Relaxed structures from a DFT study of the gas-phase reaction MoCl5 + C6H5OH → Mo(OC6H5)Cl4 + HCl; second reactant: a molecular model of a phenolic hydroxyl, surface modeled: an oxidised carbon mask, or a resist

They can include metastable forms and fragments. Learned potentials proposed many of the starting structures.

A free molecule (6 C, 4 Cl, 5 H, 1 Mo and 1 O atoms, doublet), relaxed in ωB97X-D3(BJ):
17
pbc="F F F"
Mo -0.728 1.598 2.315
Cl -0.686 3.848 1.857
Cl -2.965 1.703 2.19
Cl 0.432 2.022 4.186
Cl -0.993 -0.574 3.032
O 0.213 1.089 0.898
C 0.3 0.173 -0.132
C 1.544 -0.006 -0.734
H 2.402 0.572 -0.386
C 1.648 -0.932 -1.771
H 2.614 -1.091 -2.256
C 0.526 -1.654 -2.187
H 0.615 -2.378 -3.002
C -0.709 -1.454 -1.567
H -1.587 -2.019 -1.891
C -0.835 -0.532 -0.527
H -1.791 -0.364 -0.025

The reactants' complex (6 C, 5 Cl, 6 H, 1 Mo and 1 O atoms, doublet), relaxed in ωB97X-D3(BJ):
19
pbc="F F F"
Mo 2.57 -1.28 -0.71
Cl 3.033 0.96 -0.944
Cl 0.832 -0.975 -2.132
Cl 4.071 -2.103 -2.054
Cl 1.54 -3.172 0.012
Cl 3.761 -1.245 1.245
O 1.059 -0.337 0.846
H 1.592 0.337 1.293
C -0.214 0.172 0.562
C -1.265 -0.737 0.488
H -1.071 -1.798 0.654
C -2.541 -0.259 0.191
H -3.376 -0.962 0.126
C -2.755 1.106 -0.019
H -3.758 1.473 -0.25
C -1.685 1.998 0.063
H -1.846 3.067 -0.106
C -0.4 1.534 0.348
H 0.451 2.22 0.39
